Relaxed structures: amorphous SiO2/HfO2 with an oxide layer of 50% Cs and 50% V

Each slab has the added oxide between SiO2 below and HfO2 above. Learned potentials melted, quenched and relaxed it. DFT then relaxed only its middle, for up to 12 steps.

A slab (Cs4Hf24O108Si24V4), relaxed in r2SCAN:
164
Lattice="10.5 0 0 0 10.5 0 0 0 30" pbc="T T F"
O 3.55 8.438 5.134
O 6.117 7.909 5.195
O 0.806 8.001 5.328
O 8.722 7.001 5.366
O 2.307 5.9 5.575
O 5.354 0.035 5.793
O 6.654 5.325 5.836
Si 2.321 7.546 5.756
Si 4.986 8.916 5.82
Si 7.18 6.887 5.926
O 6.625 2.439 6.197
Si 10.06 7.42 6.232
Si 6.469 0.862 6.718
O 7.717 10.283 6.662
O 0.992 3.598 6.769
Si 6.401 3.985 6.779
Si 1.484 5.181 6.823
O 0.138 6.085 6.993
O 4.889 4.062 7.348
O 9.618 8.591 7.284
O 7.299 7.582 7.412
O 2.421 7.739 7.371
O 4.834 8.659 7.427
Si 8.091 9.01 7.649
O 7.447 4.266 7.978
O 2.571 5.163 8.049
Si 1.266 2.675 8.104
O 0.709 1.144 8.216
Si 3.432 8.661 8.221
O 2.777 10.134 8.213
O 6.251 1.048 8.342
O 2.889 2.609 8.295
Si 3.678 4.028 8.415
Si 1.547 0.098 9.076
O 7.586 9.441 9.139
O 0.678 3.368 9.469
Si 7.507 4.765 9.568
O 0.725 9.332 9.648
Si 6.781 0.263 9.675
O 3.788 8.114 9.672
O 8.84 5.621 9.903
O 4.056 4.17 9.958
O 6.195 5.555 10.165
O 2.298 0.854 10.261
O 7.351 3.403 10.441
O 7.932 0.934 10.597
O 5.495 0.16 10.68
Si 4.915 5.007 11.024
Si 0.477 3.455 11.079
Si 3.631 7.799 11.235
Si 0.788 8.761 11.169
O 10.093 7.678 11.281
Si 8.075 2.341 11.385
Si 9.553 6.065 11.371
O 9.617 2.699 11.51
O 0.373 5.023 11.463
O 4.152 6.328 11.56
O 2.084 7.925 11.588
Si 1.989 0.971 11.814
O 1.506 2.518 11.99
O 4.47 8.851 12.137
O 0.91 10.205 12.069
Si 4.825 10.431 12.153
O 5.036 4.065 12.341
O 3.451 0.75 12.513
O 8.573 5.933 12.569
O 7.531 2.203 12.894
O 5.881 0.245 13.351
Cs 8.955 9.443 13.459
Cs 6.221 7.171 13.738
Si 4.547 3.881 13.911
Si 6.612 1.556 14.084
O 5.438 2.611 14.448
O 2.985 3.628 14.367
O 1.637 6.089 14.563
O 4.665 5.263 14.705
O 2.005 8.942 14.704
Cs 9.598 4.173 14.811
O 7.527 1.129 15.326
O 8.327 6.644 15.539
V 2.865 5.125 15.566
V 1.799 7.569 15.559
Cs 3.021 1.009 15.984
O 3.268 6.886 16.164
O 8.771 9.224 16.176
O 1.6 4.573 16.62
V 7.955 7.758 16.646
O 6.291 8.127 16.638
O 0.693 7.777 16.873
O 10.421 1.409 17.018
O 4.011 4.549 17.041
Hf 8.694 0.547 17.058
O 6.72 4.532 17.503
V 5.27 4.569 18.172
O 7.806 1.962 18.318
O 7.943 7.195 18.345
O 4.809 9.937 18.512
O 7.37 9.936 18.547
O 9.946 9.913 18.535
O 2.219 2.678 18.597
O 5.037 2.694 18.584
Hf 1.219 4.598 18.682
O 5.151 6.387 18.658
O 2.261 6.452 18.711
O 1.967 9.886 18.67
Hf 6.002 8.216 18.785
Hf 0.74 1.16 18.943
Hf 0.837 8.058 18.922
Hf 6 1.018 19.045
O 10.275 6.002 19.085
O 10.255 3.251 19.157
Hf 8.586 2.756 20.07
O 4.601 4.551 20.104
Hf 8.645 6.458 20.117
Hf 3.386 9.86 20.134
Hf 3.513 2.796 20.151
Hf 3.608 6.376 20.161
Hf 8.712 9.823 20.163
O 4.593 8.177 20.311
O 9.809 1.076 20.4
O 9.866 8.151 20.373
O 4.589 1.054 20.495
O 7.791 4.612 20.485
O 2.065 1.101 20.627
O 7.268 1.09 20.646
O 2.102 4.55 20.552
O 2.085 8.139 20.612
O 7.271 8.122 20.558
O 3.253 2.859 22.267
O 8.502 2.856 22.266
O 3.254 6.348 22.266
O 8.502 6.353 22.265
O 3.256 9.849 22.261
O 8.508 9.851 22.265
O 0.723 2.852 22.456
O 5.973 2.853 22.46
O 0.724 6.35 22.457
O 5.975 6.351 22.462
O 5.979 9.85 22.454
O 0.728 9.852 22.464
Hf 1.84 1.103 22.746
Hf 7.091 1.103 22.742
Hf 1.843 4.602 22.748
Hf 7.092 4.602 22.748
Hf 1.843 8.1 22.744
Hf 7.095 8.101 22.747
Hf 4.508 9.849 23.846
Hf 4.505 2.851 23.853
Hf 9.754 2.852 23.851
Hf 4.505 6.349 23.854
Hf 9.756 6.351 23.851
Hf 9.755 9.85 23.853
O 3.208 1.104 24.217
O 8.456 1.105 24.218
O 3.21 4.609 24.227
O 8.46 4.609 24.224
O 3.212 8.102 24.216
O 8.462 8.103 24.223
O 0.399 1.103 24.275
O 5.65 1.099 24.267
O 0.403 4.599 24.274
O 5.654 4.598 24.278
O 0.405 8.099 24.274
O 5.655 8.103 24.274

A slab (Cs4Hf24O108Si24V4), relaxed in r2SCAN:
164
Lattice="10.5 0 0 0 10.5 0 0 0 30" pbc="T T F"
O 10.174 3.996 5.128
O 0.719 6.55 5.196
O 10.313 9.225 5.288
O 7.575 3.194 5.43
O 9.475 1.37 5.519
O 2.319 4.42 5.506
O 6.128 1.006 5.606
Si 9.132 2.937 5.836
O 4.923 3.544 5.78
Si 0.816 5 5.76
Si 0.765 8.012 5.899
O 4.152 6.164 6.048
O 2.261 8.677 5.959
Si 6.217 2.586 6.107
Si 10.264 0.127 6.173
O 5.412 8.695 6.182
Si 3.755 4.588 6.279
O 3.888 0.28 6.359
O 1.303 0.606 6.389
Si 5.433 10.312 6.5
Si 2.505 10.096 6.761
Si 4.936 7.294 6.925
O 9.269 3.171 7.44
O 0.504 5.069 7.358
O 6.242 6.45 7.372
O 0.287 7.834 7.444
O 9.679 10.195 7.636
O 6.409 2.52 7.732
O 3.454 4.271 7.843
O 8.171 8.088 7.793
O 6.099 10.469 7.983
Si 9.75 4.507 8.225
O 4.032 7.667 8.229
Si 9.619 8.668 8.193
O 8.523 5.543 8.352
Si 7.463 6.754 8.365
O 2.544 9.824 8.354
Si 6.594 1.3 8.793
O 1.736 2.845 9.155
O 8.088 1.063 9.299
Si 2.942 3.937 9.297
O 6.454 7.304 9.629
O 10.095 4.184 9.764
Si 4.808 7.697 9.781
O 9.827 8.424 9.77
O 5.658 1.37 10.045
Si 2.821 10.025 9.953
O 2.304 5.227 10.089
Si 0.585 2.984 10.282
O 4.088 3.383 10.273
O 4.137 9.096 10.286
O 10.252 1.685 10.498
O 3.197 0.957 10.616
O 1.401 9.691 10.675
Si 8.716 1.212 10.796
Si 4.469 1.936 10.934
Si 10.378 9.277 11.043
O 4.532 6.776 11.13
O 9.149 10.262 11.405
O 7.797 2.201 11.618
Si 1.874 4.961 11.646
O 1.255 3.463 11.696
Cs 7.927 5.254 11.919
O 0.719 5.974 12.137
O 4.985 2.08 12.427
O 0.008 8.411 12.395
O 3.153 5.14 12.624
Si 3.869 6.625 12.619
O 2.615 7.672 12.793
Si 1.026 7.33 13.005
V 6.722 1.97 13.294
O 7.488 0.578 13.604
O 7.401 3.337 13.913
O 4.879 6.681 13.885
O 0.631 7.135 14.534
Cs 2.812 2.51 14.916
O 5.613 1.724 14.962
Cs 8.612 9.304 15.529
V 4.636 6.376 15.713
O 1.897 9.419 15.923
O 2.967 6.338 16.058
O 8.04 1.574 16.235
O 5.169 4.933 16.231
Hf 1.385 7.562 16.302
V 6.444 1.501 16.43
Cs 8.321 4.655 16.492
O 0.582 3.963 16.754
O 5.324 7.522 16.788
O 10.232 7.356 17.229
O 5.999 10.494 17.234
Si 1.831 10.165 17.383
O 0.433 0.471 17.45
O 5.895 2.651 17.67
O 3.079 0.591 17.759
O 3.01 3.82 17.777
V 1.381 4.006 18.155
O 1.714 8.824 18.398
Hf 4.942 4.08 18.733
O 6.323 5.664 18.733
Hf 4.884 0.523 18.826
Hf 5.147 7.361 18.861
O 8.706 2.175 18.976
O 1.16 5.562 19.018
O 3.83 5.905 19.06
O 8.967 5.9 19.095
O 9.225 9.351 19.146
Hf 10.112 0.836 19.217
O 4.227 9.154 19.176
O 0.998 2.662 19.309
Hf 10.172 7.435 19.251
O 4.204 2.303 19.53
O 6.522 0.445 20.111
O 6.559 7.787 20.171
O 1.243 0.355 20.383
O 6.256 3.84 20.351
Hf 7.62 5.66 20.431
Hf 2.529 9.209 20.459
Hf 2.535 2.091 20.592
Hf 7.603 2.344 20.569
Hf 2.475 5.952 20.587
O 1.185 7.596 20.637
Hf 7.787 9.341 20.6
O 3.669 0.406 21.043
O 3.14 4.059 21.001
O 8.937 0.598 21.081
O 8.735 4.016 21.1
O 3.717 7.505 21.057
O 8.908 7.536 21.055
O 2.437 2.276 22.688
O 7.688 2.279 22.692
O 2.429 5.762 22.691
O 7.679 5.762 22.693
O 2.436 9.266 22.69
O 7.688 9.266 22.691
O 4.962 2.272 22.885
O 10.211 2.268 22.883
O 4.955 5.771 22.892
O 10.205 5.765 22.887
O 4.958 9.267 22.886
O 10.212 9.263 22.879
Hf 3.847 0.521 23.174
Hf 9.098 0.515 23.173
Hf 3.841 4.019 23.178
Hf 9.088 4.015 23.178
Hf 3.841 7.518 23.178
Hf 9.093 7.514 23.175
Hf 1.179 2.267 24.27
Hf 6.43 2.271 24.275
Hf 1.174 5.763 24.274
Hf 6.425 5.768 24.278
Hf 1.178 9.263 24.27
Hf 6.428 9.268 24.272
O 2.47 0.519 24.639
O 7.721 0.52 24.639
O 2.465 4.017 24.648
O 2.466 7.516 24.645
O 7.718 7.516 24.643
O 0.031 0.513 24.698
O 5.281 0.519 24.701
O 0.024 4.014 24.704
O 5.274 4.019 24.707
O 7.715 4.019 24.654
O 0.027 7.516 24.703
O 5.277 7.522 24.708

A slab (Cs4Hf24O108Si24V4), relaxed in r2SCAN:
164
Lattice="10.5 0 0 0 10.5 0 0 0 30" pbc="T T F"
O 3.506 0.895 5.046
O 6.03 0.002 5.173
O 0.724 1.404 5.196
O 8.492 1.073 5.274
O 3.828 8.836 5.485
Si 4.524 10.298 5.709
Si 2.151 1.126 5.929
O 1.508 7.546 6.046
Si 7.138 0.727 6.119
Si 9.848 1.529 6.053
O 7.426 4.479 6.102
O 4.62 3.964 6.158
O 1.972 4.996 6.255
O 9.909 5.659 6.336
O 9.697 3.078 6.46
Si 2.565 8.672 6.529
O 6.497 2.115 6.689
Si 0.924 6.165 6.72
O 1.912 10.171 6.65
O 2.488 2.455 6.824
Si 6.124 3.7 6.761
Si 3.104 3.962 6.825
Si 8.919 4.444 6.808
O 4.598 0.019 7.347
O 7.571 10.186 7.302
O 9.974 0.565 7.366
O 3.237 8.404 8.003
Si 8.942 10.105 8.184
O 6.092 4.233 8.304
O 3.309 4.565 8.29
O 0.801 6.593 8.289
O 8.658 4.427 8.426
O 9.435 8.549 8.419
Si 4.135 9.627 8.632
Si 7.306 4.491 9.35
Si 10.46 7.563 9.284
O 5.452 9.098 9.424
O 8.768 0.42 9.572
O 3.265 10.468 9.733
Si 3.589 4.722 9.843
O 7.137 5.91 10.088
O 0.873 8.636 10.082
O 4.631 5.869 10.224
Cs 0.374 2.755 10.369
O 4.148 3.299 10.38
O 9.846 6.585 10.425
O 7.341 3.339 10.48
O 2.204 5.059 10.583
Si 5.871 9.106 11.007
Si 5.905 6.184 11.145
Si 8.545 0.107 11.155
O 7.423 9.476 11.208
Si 3.332 0.028 11.382
Si 0.687 9.095 11.635
O 5.801 7.671 11.66
O 10.017 10.247 11.724
O 4.824 10.056 11.785
O 7.997 1.381 11.947
O 3.128 1.522 11.934
Si 4.025 2.872 11.949
Si 7.125 2.744 11.998
Si 10.074 6.418 12.06
O 2.103 9.721 12.055
Si 2.28 5.354 12.248
O 5.562 2.521 12.384
O 0.607 5.229 12.46
O 6.142 5.306 12.476
O 0.139 7.874 12.528
O 3.125 3.966 12.729
O 8.642 6.124 12.699
O 2.888 6.686 12.708
O 7.901 3.624 13.105
Si 7.506 5.193 13.398
O 7.327 5.532 14.926
Cs 1.853 8.059 15.28
Cs 10.308 2.065 15.765
O 10.092 5.332 16.156
V 8.367 5.25 16.469
O 10.124 9.687 16.537
O 3.219 10.143 16.505
O 1.948 4.207 16.91
O 8.054 3.758 16.979
Cs 4.895 4.345 17.242
V 0.842 5.224 17.529
O 8.043 6.308 17.714
V 3.141 0.644 17.785
O 1.54 6.734 17.825
O 1.645 1.482 17.881
O 4.543 1.621 17.923
V 9.458 9.947 18.019
O 8.641 0.974 18.05
O 8.434 8.74 18.57
O 0.302 4.875 19.137
O 0.118 10.162 19.386
O 3.136 0.098 19.517
O 6.516 2.879 19.75
O 6.356 5.62 19.713
Hf 8.038 6.983 19.747
O 6.481 0.354 19.781
O 3.216 5.447 19.752
O 6.303 8.099 19.846
O 10.039 2.456 19.885
O 3.031 2.65 19.949
O 3.106 7.975 19.864
Hf 1.316 1.462 20.023
Hf 8.124 1.583 19.957
Hf 1.466 6.704 20.018
O 10.095 7.476 20.004
Hf 4.848 1.556 20.073
Hf 4.757 6.74 20.325
O 8.498 5.29 20.96
O 8.495 0.053 21.24
Hf 10.108 4.048 21.226
Hf 10.096 9.189 21.223
Hf 3.064 4.127 21.317
Hf 6.609 4.246 21.259
Hf 3.051 9.404 21.316
Hf 6.559 9.484 21.281
O 1.333 0.054 21.489
O 4.729 0.1 21.528
O 1.269 5.291 21.475
O 1.297 2.776 21.739
O 4.871 2.829 21.72
O 8.266 2.854 21.724
O 4.825 5.328 21.735
O 1.367 8.027 21.734
O 8.223 8.07 21.657
O 4.787 8.095 21.837
O 3.053 3.96 23.404
O 6.558 3.959 23.4
O 10.068 3.96 23.404
O 3.062 9.209 23.412
O 6.565 9.21 23.414
O 10.067 9.211 23.408
O 3.065 1.433 23.605
O 6.569 1.434 23.602
O 10.067 1.433 23.607
O 3.061 6.684 23.605
O 6.562 6.684 23.597
O 10.061 6.685 23.6
Hf 4.815 2.55 23.886
Hf 8.318 2.548 23.889
Hf 1.315 2.551 23.893
Hf 1.311 7.801 23.893
Hf 4.812 7.801 23.896
Hf 8.313 7.801 23.892
Hf 3.058 5.211 24.99
Hf 6.56 5.214 24.985
Hf 10.061 5.215 24.989
Hf 3.066 10.464 24.996
Hf 6.568 10.466 24.996
Hf 10.067 10.462 24.996
O 1.318 1.113 25.423
O 4.819 1.113 25.415
O 8.316 1.114 25.422
O 1.312 3.921 25.366
O 4.808 3.92 25.355
O 8.312 3.923 25.356
O 1.307 6.364 25.419
O 4.813 6.361 25.418
O 8.308 6.363 25.416
O 1.314 9.17 25.368
O 4.815 9.171 25.369
O 8.32 9.171 25.366

A slab (Cs4Hf24O108Si24V4), relaxed in r2SCAN:
164
Lattice="10.5 0 0 0 10.5 0 0 0 30" pbc="T T F"
O 4.682 3.587 5.137
O 3.889 1.062 5.221
O 7.399 4.626 5.249
O 5.248 6.187 5.214
O 4.439 8.883 5.311
O 2.062 2.992 5.574
Si 5.783 4.693 5.632
O 0.279 1.008 5.653
O 9.86 3.636 5.825
Si 3.622 2.554 5.86
O 8.658 9.953 5.91
O 9.553 6.292 5.983
Si 5.192 7.603 6.009
Si 4.602 10.347 6.018
Si 0.587 2.57 6.145
Si 8.778 4.847 6.149
O 6.201 0.14 6.186
O 6.732 8.081 6.286
O 0.325 8.695 6.42
Si 10.162 10.208 6.451
Si 7.301 9.563 6.688
Si 10.303 7.266 7.074
O 5.727 4.439 7.225
O 4.367 7.405 7.379
O 3.867 2.398 7.479
O 4.069 10.345 7.563
O 8.222 4.952 7.696
O 1.017 6.368 7.69
O 0.714 2.523 7.761
O 10.142 0.188 8.005
O 9.318 7.638 8.318
O 7.586 9.566 8.291
Si 6.739 4.906 8.382
Si 4.22 1.172 8.505
Si 10.347 1.604 8.772
Si 4.479 6.776 8.853
O 3.232 5.732 9.017
O 5.98 6.188 8.996
O 8.943 2.343 9.079
O 5.697 1.344 9.188
Si 1.624 5.978 9.159
Si 8.507 8.65 9.277
O 6.849 3.89 9.601
O 3.213 0.966 9.754
O 0.946 4.644 9.847
O 4.315 7.897 9.994
O 0.612 1.389 10.148
Si 8.135 3.166 10.216
O 1.323 7.194 10.193
O 7.546 7.87 10.338
O 9.489 9.487 10.284
Si 6.152 1.178 10.755
O 9.061 4.278 10.94
O 6.528 10.15 11.025
O 7.443 2.066 11.193
Si 3.489 0.737 11.349
Si 0.146 4.469 11.27
Si 4.13 8.172 11.577
Si 6.972 8.714 11.609
Si 0.716 1.546 11.739
O 4.858 1.553 11.666
O 3.633 9.692 11.736
Si 1.328 7.159 11.849
Si 9.729 9.447 11.898
O 0.463 3.102 12.111
O 2.238 1.287 12.195
O 0.586 5.732 12.181
O 2.934 7.252 12.202
O 5.633 8.039 12.242
O 0.419 8.428 12.291
O 10.182 0.455 12.383
O 8.285 9.008 12.572
Cs 3.189 4.033 14.015
Cs 8.041 2.191 14.418
O 1.465 6.876 14.593
O 5.06 1.39 14.72
O 7.53 4.916 14.724
O 5.137 6.087 14.665
V 6.198 5.263 15.623
Cs 4.235 8.791 15.846
O 5.384 3.686 16.077
O 0.968 4.485 16.058
V 1.335 6.28 16.119
Cs 8.378 8.654 16.123
V 5.08 1.926 16.269
O 9.824 2.45 16.633
O 3.508 1.432 16.887
O 2.81 6.539 16.936
O 10.476 6.915 16.93
O 6.452 1.132 16.958
O 6.678 6.304 16.969
V 0.061 3.697 17.363
O 9.402 4.623 18.344
O 1.026 2.723 18.501
O 4.806 7.772 18.689
O 1.395 0.158 18.837
O 5.004 2.46 18.779
O 1.437 5.244 18.831
O 8.505 10.289 18.78
O 4.866 10.442 18.839
Hf 3.264 1.208 18.941
O 8.38 2.321 18.898
O 4.805 5.236 18.882
O 8.387 7.381 18.867
O 1.451 7.808 18.856
Hf 6.432 6.57 18.966
Hf 6.655 1.24 19.116
Hf 3.128 6.546 19.099
Hf 10.28 6.6 19.072
Hf 10.077 1.172 19.204
O 3.045 2.731 20.291
Hf 4.899 3.827 20.285
Hf 8.448 3.787 20.329
Hf 8.376 8.974 20.329
Hf 4.864 9.104 20.339
Hf 1.444 9.177 20.333
Hf 1.379 3.916 20.35
O 6.851 5.227 20.512
O 6.575 7.968 20.511
O 6.656 2.722 20.621
O 10.202 2.665 20.632
O 3.167 7.969 20.623
O 10.179 8.013 20.572
O 3.165 0.022 20.753
O 3.107 5.237 20.796
O 10.099 5.269 20.753
O 6.685 10.482 20.753
O 10.149 10.493 20.804
O 1.407 4.109 22.44
O 4.906 4.108 22.439
O 8.401 4.11 22.442
O 1.417 9.359 22.436
O 4.918 9.358 22.441
O 8.412 9.361 22.437
O 1.409 1.388 22.63
O 4.911 1.387 22.637
O 8.41 1.391 22.633
O 1.411 6.637 22.634
O 4.913 6.638 22.636
O 8.412 6.638 22.635
Hf 3.16 0.274 22.92
Hf 6.661 0.274 22.923
Hf 10.159 0.275 22.915
Hf 3.161 5.524 22.921
Hf 6.66 5.523 22.924
Hf 10.16 5.524 22.922
Hf 1.407 2.859 24.023
Hf 4.907 2.862 24.025
Hf 8.407 2.86 24.026
Hf 1.414 8.112 24.022
Hf 4.915 8.111 24.026
Hf 8.414 8.111 24.023
O 3.155 1.716 24.445
O 10.159 1.713 24.447
O 3.156 4.159 24.397
O 6.65 4.156 24.4
O 10.152 4.156 24.396
O 3.162 6.968 24.445
O 10.164 6.965 24.45
O 3.165 9.41 24.397
O 6.666 9.407 24.399
O 10.163 9.407 24.389
O 6.659 1.713 24.451
O 6.664 6.964 24.451

A slab (Cs4Hf24O108Si24V4), relaxed in r2SCAN:
164
Lattice="10.5 0 0 0 10.5 0 0 0 30" pbc="T T F"
O 6.951 3.549 5.098
O 6.337 0.711 5.168
O 8.089 6.135 5.423
O 4.456 2.57 5.468
O 9.718 8.455 5.48
Si 6.037 2.273 5.609
O 7.079 8.586 5.65
O 1.895 8.942 5.632
O 0.237 0.528 5.775
Si 8.378 7.651 6.015
O 2.039 2.406 6.105
Si 7.242 4.876 6.07
Si 0.393 9.435 6.074
O 4.548 9.423 6.139
Si 6.135 9.835 6.089
O 3.613 6.975 6.159
O 5.799 5.492 6.464
Si 3.227 8.515 6.487
O 9.952 2.892 6.596
Si 0.662 1.818 6.681
Si 3.451 2.865 6.724
O 3.433 4.455 7.006
Si 4.321 5.8 7.03
O 6.229 2.314 7.207
O 8.01 4.345 7.415
O 8.595 7.397 7.603
O 6.647 10.227 7.586
O 0.296 9.447 7.687
Si 8.977 3.139 7.878
O 3.767 2.085 8.141
O 2.76 8.645 8.061
Si 6.831 1.205 8.207
O 0.946 1.65 8.291
O 8.358 1.677 8.309
O 4.397 6.359 8.526
Si 1.286 8.733 8.748
O 0.512 7.299 8.925
O 9.88 3.451 9.21
Si 8.273 7.746 9.199
O 6.319 1.141 9.714
Si 0.439 2.285 9.666
Si 3.442 2.668 9.709
O 6.71 7.836 9.748
O 9.017 9.131 9.724
O 4.207 4.117 9.911
Si 3.897 5.713 9.891
O 2.33 5.792 9.947
O 8.703 6.37 9.945
O 1.167 9.648 10.056
O 1.883 2.82 10.202
Si 0.975 6.489 10.331
O 10.147 1.139 10.55
Si 10.146 9.992 10.579
O 4.105 1.681 10.804
O 0.156 5.256 10.964
O 4.454 6.787 10.969
Si 5.684 1.522 11.144
Si 6.003 7.307 11.134
Si 9.164 5.712 11.349
O 6.275 3.009 11.538
O 6.59 5.817 11.539
O 1.066 7.516 11.593
O 8.504 4.335 11.915
Si 6.899 4.354 12.119
O 9.978 9.5 12.106
O 6.034 0.494 12.296
O 6.091 8.339 12.332
O 9.181 6.908 12.456
Si 10.411 8.013 12.705
Si 6.085 9.69 13.411
Cs 8.851 1.593 13.512
O 1.18 2.404 13.729
O 6.535 4.386 13.716
O 3.973 3.118 13.828
Cs 3.234 7.331 13.854
O 0.375 8.045 14.187
O 7.482 9.71 14.171
O 4.773 9.605 14.277
V 2.478 2.408 14.653
V 5.421 3.438 14.701
Cs 7.694 7.01 15.162
O 2.814 0.857 15.28
O 6.058 1.98 15.28
O 8.704 4.097 15.823
O 2.287 3.421 16.041
O 5.038 4.311 16.054
Cs 10.205 9.581 16.423
O 3.06 8.735 16.654
O 8.434 1.537 16.78
O 3.31 5.972 17.036
Hf 3.435 0.204 17.083
Hf 6.45 1.362 17.204
V 8.699 3.229 17.172
O 5.629 10.016 17.359
Hf 3.473 3.99 17.539
O 1.755 0.933 17.812
O 4.5 1.958 17.773
V 3.278 7.489 17.782
O 7.028 3.313 17.963
O 10.105 3.495 18.099
O 7.759 7.742 18.622
O 2.032 7.664 18.878
O 4.617 7.798 18.912
O 2.089 4.233 18.963
Hf 6.37 9.052 19.054
O 6.783 0.681 19.247
O 4.746 4.438 19.241
O 3.433 10.256 19.24
O 8.453 5.247 19.334
O 10.046 0.429 19.454
Hf 1.514 0.849 19.765
Hf 6.787 4.187 19.859
Hf 10.075 4.142 20.019
Hf 4.724 1.008 20.231
O 3.119 2.147 20.438
O 8.398 2.859 20.382
Hf 8.462 7.065 20.395
Hf 8.527 0.754 20.504
Hf 3.23 4.342 20.565
Hf 3.168 8.232 20.57
O 7.963 9.257 20.585
O 10.398 6.062 20.71
O 0.631 2.559 20.78
O 5.825 2.612 20.825
O 6.658 6.085 20.811
O 1.587 9.545 20.846
O 5.281 9.528 20.787
O 3.017 6.255 20.882
O 4.483 0.81 22.383
O 9.735 0.809 22.377
O 4.484 4.309 22.384
O 9.735 4.31 22.378
O 4.485 7.809 22.383
O 9.735 7.809 22.379
O 1.762 0.804 22.579
O 7.01 0.805 22.579
O 1.762 4.305 22.577
O 7.011 4.305 22.578
O 1.763 7.805 22.575
O 7.012 7.804 22.579
Hf 0.649 2.554 22.862
Hf 5.898 2.555 22.867
Hf 0.649 6.054 22.861
Hf 5.898 6.054 22.867
Hf 0.65 9.554 22.862
Hf 5.899 9.553 22.868
Hf 3.235 0.803 23.968
Hf 8.487 0.804 23.962
Hf 3.234 4.304 23.967
Hf 8.486 4.304 23.964
Hf 3.234 7.803 23.966
Hf 8.487 7.803 23.965
O 4.53 2.556 24.341
O 9.782 2.556 24.334
O 4.53 6.057 24.341
O 9.782 6.057 24.336
O 4.53 9.556 24.34
O 9.782 9.558 24.335
O 2.089 2.555 24.389
O 7.341 2.555 24.389
O 2.089 6.054 24.389
O 7.341 6.053 24.392
O 2.09 9.554 24.39
O 7.342 9.554 24.391

A slab (Cs4Hf24O108Si24V4), relaxed in r2SCAN:
164
Lattice="10.5 0 0 0 10.5 0 0 0 30" pbc="T T F"
O 7.549 8.555 5.083
O 10.416 8.448 5.22
O 9.002 6.321 5.264
O 5.518 10.246 5.427
O 6.22 2.295 5.615
Si 8.935 7.883 5.624
O 3.552 1.296 5.724
O 8.865 1.651 5.808
O 2.268 9.375 5.836
O 2.024 6.709 5.877
O 0.997 1.225 5.953
O 0.493 4.634 6.023
Si 5.123 1.172 6.105
O 8.237 4.099 6.074
Si 1.264 8.144 6.123
Si 6.49 9.203 6.162
Si 7.66 2.62 6.327
Si 9.44 5.14 6.293
Si 2.34 0.419 6.359
Si 1.809 5.321 6.743
Si 10.136 1.412 6.778
O 3.163 4.462 7.045
O 5.609 8.139 7.017
O 8.773 8.165 7.233
O 7.305 10.165 7.21
O 9.89 0.076 7.656
O 5.156 1.197 7.743
O 0.75 8.021 7.673
O 10.246 2.674 7.806
O 9.471 5.821 7.77
O 7.465 2.416 7.931
Si 8.641 9.618 7.935
O 2.434 0.303 7.968
O 1.423 5.681 8.296
O 5.323 3.706 8.443
Si 4.047 4.688 8.437
O 4.529 6.225 8.449
Si 0.167 6.698 8.469
Si 5.025 7.752 8.493
Si 6.013 2.256 8.64
O 3.753 8.69 8.91
Si 2.837 9.988 9.294
Si 10.295 2.826 9.401
O 8.421 9.437 9.503
O 6.252 7.836 9.567
O 3.305 4.324 9.836
O 1.338 2.551 9.851
O 10.319 7.131 9.95
O 9.913 4.277 10.048
O 9.309 1.776 10.129
O 6.191 1.775 10.166
O 1.475 9.693 10.153
O 3.737 0.424 10.257
Si 7.333 8.676 10.436
Si 2.327 3.456 10.769
O 6.493 9.787 11.219
O 8.252 7.803 11.442
Si 6.386 0.868 11.514
Si 9.816 7.357 11.472
Si 10.313 4.467 11.636
O 1.444 4.472 11.681
Si 1.007 9.894 11.717
Si 3.546 0.912 11.796
Si 9.286 1.664 11.756
O 3.069 2.455 11.781
O 10.384 0.514 12.07
O 0.334 8.455 12.129
O 7.771 1.333 12.225
O 9.836 5.899 12.202
O 5.04 0.953 12.436
O 9.731 3.126 12.374
O 2.415 10.4 12.448
Cs 3.545 6.684 13.185
O 5.732 5.563 14.64
O 1.493 6.788 15.04
O 3.929 3.981 16.037
O 8.912 10.131 16.048
V 5.062 5.367 16.121
O 3.899 6.715 16.335
Cs 9.009 7.034 16.364
Cs 4.01 9.856 16.445
Cs 9.564 2.941 16.517
V 2.078 6.778 16.589
O 1.875 1.974 17.23
O 6.686 8.9 17.22
V 7.779 10.233 17.224
O 7.127 1.336 17.331
O 6.293 5.235 17.255
O 1.384 5.386 17.318
O 1.583 8.264 17.276
V 3.297 2.915 17.36
O 4.466 1.848 17.648
O 2.953 3.666 18.907
O 8.334 9.979 18.867
O 8.021 3.516 19.033
O 7.974 6.896 19.104
O 2.796 10.347 19.102
O 0.354 3.365 19.234
O 2.726 6.884 19.172
O 0.303 10.414 19.193
Hf 6.655 1.835 19.327
O 5.524 3.507 19.303
O 0.196 6.915 19.266
O 5.461 6.931 19.26
O 5.681 10.416 19.326
Hf 1.481 1.532 19.424
Hf 1.455 5.245 19.486
Hf 6.754 5.21 19.468
Hf 1.554 8.633 19.453
Hf 6.721 8.563 19.482
O 8.205 1.558 20.624
Hf 9.352 3.398 20.641
Hf 4.073 6.911 20.726
Hf 9.302 6.906 20.713
Hf 9.401 10.349 20.692
Hf 4.152 10.417 20.68
O 2.951 1.744 20.776
Hf 4.13 3.461 20.767
O 8.191 5.144 20.941
O 2.958 8.67 20.945
O 2.909 5.116 20.954
O 8.163 8.671 20.964
O 0.213 1.616 21.134
O 5.46 1.71 21.145
O 0.192 5.144 21.137
O 0.235 8.675 21.132
O 5.476 5.192 21.171
O 5.456 8.65 21.161
O 4.313 3.415 22.832
O 9.565 3.418 22.822
O 4.314 6.912 22.831
O 9.565 6.911 22.821
O 4.318 10.412 22.83
O 9.568 10.41 22.821
O 1.593 3.407 23.023
O 6.84 3.411 23.027
O 1.593 6.907 23.026
O 6.841 6.91 23.027
O 1.595 10.407 23.02
O 6.842 10.409 23.022
Hf 0.483 1.656 23.306
Hf 5.73 1.659 23.315
Hf 0.479 5.157 23.309
Hf 5.728 5.161 23.317
Hf 0.482 8.656 23.306
Hf 5.731 8.66 23.315
Hf 3.063 3.406 24.416
Hf 8.317 3.41 24.409
Hf 3.064 6.906 24.416
Hf 8.318 6.908 24.41
Hf 3.065 10.406 24.413
Hf 8.319 10.408 24.407
O 1.918 1.655 24.837
O 4.361 1.66 24.787
O 7.173 1.659 24.837
O 9.612 1.662 24.776
O 1.917 5.154 24.839
O 4.358 5.161 24.79
O 7.171 5.16 24.84
O 9.611 5.162 24.783
O 1.918 8.658 24.837
O 4.36 8.659 24.787
O 7.172 8.661 24.838
O 9.613 8.658 24.778
